Relaxed structures: Pm-3m ScPt3(100) on Ia-3d Y3Al5O12(100)

9 cells of ScPt3(100) on 1 of Y3Al5O12(100), with [001] along [001]; the film is strained by +0.5% and +0.5% in the plane and −0.3% along its normal. The learned potential PET-MAD placed the film on the substrate, for up to three pairs of terminations. DFT then relaxed up to 6 Å on each side of the interface, with the rest of the substrate held and the rest of the film rigid, and the same atoms of each slab alone.

The strained slab of Pm-3m ScPt3(100) alone (81 Pt and 27 Sc atoms), relaxed in r2SCAN+rVV10:
108
Lattice="11.9803 0 0 0 11.9803 0 0 0 23.04" pbc="T T F"
Pt 2.079 1.51 6.618
Pt 6.073 1.51 6.618
Pt 10.066 1.51 6.618
Pt 0.082 3.507 6.618
Pt 4.076 3.506 6.618
Pt 8.069 3.507 6.618
Pt 2.079 5.503 6.618
Pt 6.072 5.503 6.618
Pt 10.066 5.503 6.618
Pt 0.083 7.5 6.618
Pt 4.076 7.5 6.619
Pt 8.069 7.5 6.618
Pt 2.079 9.497 6.618
Pt 6.072 9.497 6.618
Pt 10.066 9.497 6.618
Pt 0.082 11.493 6.618
Pt 4.076 11.494 6.618
Pt 8.069 11.493 6.618
Sc 0.082 1.51 8.451
Sc 4.076 1.51 8.451
Sc 8.07 1.51 8.451
Pt 2.079 3.507 8.513
Pt 6.073 3.507 8.513
Pt 10.066 3.507 8.513
Sc 0.083 5.503 8.451
Sc 4.076 5.502 8.451
Sc 8.069 5.504 8.451
Pt 2.079 7.5 8.513
Pt 6.072 7.5 8.513
Pt 10.066 7.5 8.513
Sc 0.083 9.497 8.451
Sc 4.076 9.497 8.451
Sc 8.069 9.496 8.451
Pt 2.079 11.494 8.513
Pt 6.072 11.494 8.513
Pt 10.066 11.493 8.513
Pt 2.079 1.511 10.47
Pt 6.072 1.511 10.47
Pt 10.066 1.511 10.47
Pt 0.083 3.507 10.47
Pt 4.076 3.507 10.47
Pt 8.07 3.507 10.47
Pt 2.079 5.504 10.47
Pt 6.072 5.504 10.47
Pt 10.066 5.504 10.47
Pt 0.083 7.5 10.47
Pt 4.076 7.5 10.47
Pt 8.07 7.5 10.47
Pt 2.079 9.497 10.47
Pt 6.072 9.497 10.47
Pt 10.066 9.497 10.47
Pt 0.083 11.494 10.47
Pt 4.076 11.494 10.47
Pt 8.07 11.494 10.47
Sc 0.081 1.509 12.428
Sc 4.074 1.509 12.428
Sc 8.068 1.509 12.428
Pt 2.081 3.508 12.427
Pt 6.074 3.508 12.427
Pt 10.068 3.508 12.427
Sc 0.081 5.503 12.428
Sc 4.074 5.503 12.428
Sc 8.068 5.503 12.428
Pt 2.081 7.501 12.427
Pt 6.074 7.501 12.427
Pt 10.068 7.501 12.427
Sc 0.081 9.496 12.428
Sc 4.074 9.496 12.428
Sc 8.068 9.496 12.428
Pt 2.081 11.495 12.427
Pt 6.074 11.495 12.427
Pt 10.068 11.495 12.427
Pt 2.08 1.511 14.415
Pt 6.073 1.511 14.415
Pt 10.067 1.511 14.415
Pt 0.084 3.506 14.415
Pt 4.078 3.506 14.415
Pt 8.071 3.506 14.415
Pt 2.08 5.505 14.415
Pt 6.073 5.505 14.415
Pt 10.067 5.505 14.415
Pt 0.084 7.5 14.415
Pt 4.078 7.5 14.415
Pt 8.071 7.5 14.415
Pt 2.08 9.498 14.415
Pt 6.073 9.498 14.415
Pt 10.067 9.498 14.415
Pt 0.084 11.493 14.415
Pt 4.078 11.493 14.415
Pt 8.071 11.493 14.415
Pt 2.08 3.505 16.347
Pt 6.073 3.505 16.347
Pt 10.067 3.505 16.347
Pt 2.08 7.499 16.347
Pt 6.073 7.499 16.347
Pt 10.067 7.499 16.347
Pt 2.08 11.492 16.347
Pt 6.073 11.492 16.347
Pt 10.067 11.492 16.347
Sc 0.083 1.51 16.417
Sc 4.076 1.51 16.417
Sc 8.07 1.51 16.417
Sc 0.083 5.503 16.417
Sc 4.076 5.503 16.417
Sc 8.07 5.503 16.417
Sc 0.083 9.497 16.417
Sc 4.076 9.497 16.417
Sc 8.07 9.497 16.417
